Relaxed crystal structures

AcGaO3 (R-3c), relaxed in HSE06:
{"group": "R-3c", "cell": {"a": 5.587, "c": 13.594}, "sites": [["Ac", "6a", 0, 0, 0.25], ["Ga", "6b", 0, 0, 0], ["O", "18e", 0.5367, 0, 0.25]]}

GaPaO4 (I41/a), relaxed in HSE06:
{"group": "I4_1/a", "origin": 2, "cell": {"a": 5.086, "c": 10.959}, "sites": [["Pa", "4b", 0, 0.25, 0.625], ["Ga", "4a", 0, 0.25, 0.125], ["O", "16f", 0.1753, 0.9802, 0.2067]]}

GaAlO3 (R3c), relaxed in HSE06:
{"group": "R3c", "cell": {"a": 4.868, "c": 13.179}, "sites": [["Ga", "6a", 0, 0, 0.356], ["Al", "6a", 0, 0, 0.1475], ["O", "18b", 0.2955, 0.9824, 0.2456]]}

GaAlO3 (R3c), relaxed in r2SCAN:
{"group": "R3c", "cell": {"a": 4.873, "c": 13.187}, "sites": [["Ga", "6a", 0, 0, 0.356], ["Al", "6a", 0, 0, 0.1474], ["O", "18b", 0.2954, 0.9821, 0.2455]]}

Ga2Al4O9 (P3c1), relaxed in HSE06:
{"group": "P3c1", "cell": {"a": 4.83, "c": 13.123}, "sites": [["Ga", "2a", 0, 0, 0.357], ["Ga", "2c", "2/3", "1/3", 0.1885], ["Al", "2b", "1/3", "2/3", 0.0175], ["Al", "2a", 0, 0, 0.1463], ["Al", "2c", "2/3", "1/3", 0.4832], ["Al", "2b", "1/3", "2/3", 0.3137], ["O", "6d", 0.2961, 0.9845, 0.2469], ["O", "6d", 0.9755, 0.3287, 0.5788], ["O", "6d", 0.6256, 0.6509, 0.9154]]}

Ga2Al4O9 (P-3c1), relaxed in HSE06:
{"group": "P-3c1", "cell": {"a": 4.829, "c": 13.138}, "sites": [["Ga", "4c", 0, 0, 0.3553], ["Al", "4d", "1/3", "2/3", 0.0179], ["Al", "4d", "1/3", "2/3", 0.3141], ["O", "6f", 0.3157, 0, 0.25], ["O", "12g", 0.9724, 0.3438, 0.582]]}

Ga2Si2O7 (C2/m), relaxed in HSE06:
{"group": "C2/m", "cell": {"a": 6.266, "b": 8.084, "c": 4.67, "beta": 105.05}, "sites": [["Ga", "4g", 0, 0.3112, 0], ["Si", "4i", 0.2251, 0, 0.4037], ["O", "2c", 0, 0, 0.5], ["O", "4i", 0.408, 0, 0.7278], ["O", "8j", 0.2299, 0.1663, 0.2084]]}

Ga2Si2O7 (P-1), no spin, relaxed in HSE06:
{"group": "P-1", "cell": {"a": 4.97, "b": 5.572, "c": 4.756, "alpha": 102.84, "beta": 104, "gamma": 98.25}, "sites": [["Ga", "2i", 0.6298, 0.2753, 0.0417], ["Si", "2i", 0.1997, 0.2052, 0.409], ["O", "1b", 0, 0, 0.5], ["O", "2i", 0.4179, 0.3881, 0.7273], ["O", "2i", 0.0088, 0.3476, 0.2101], ["O", "2i", 0.3997, 0.077, 0.2132]]}
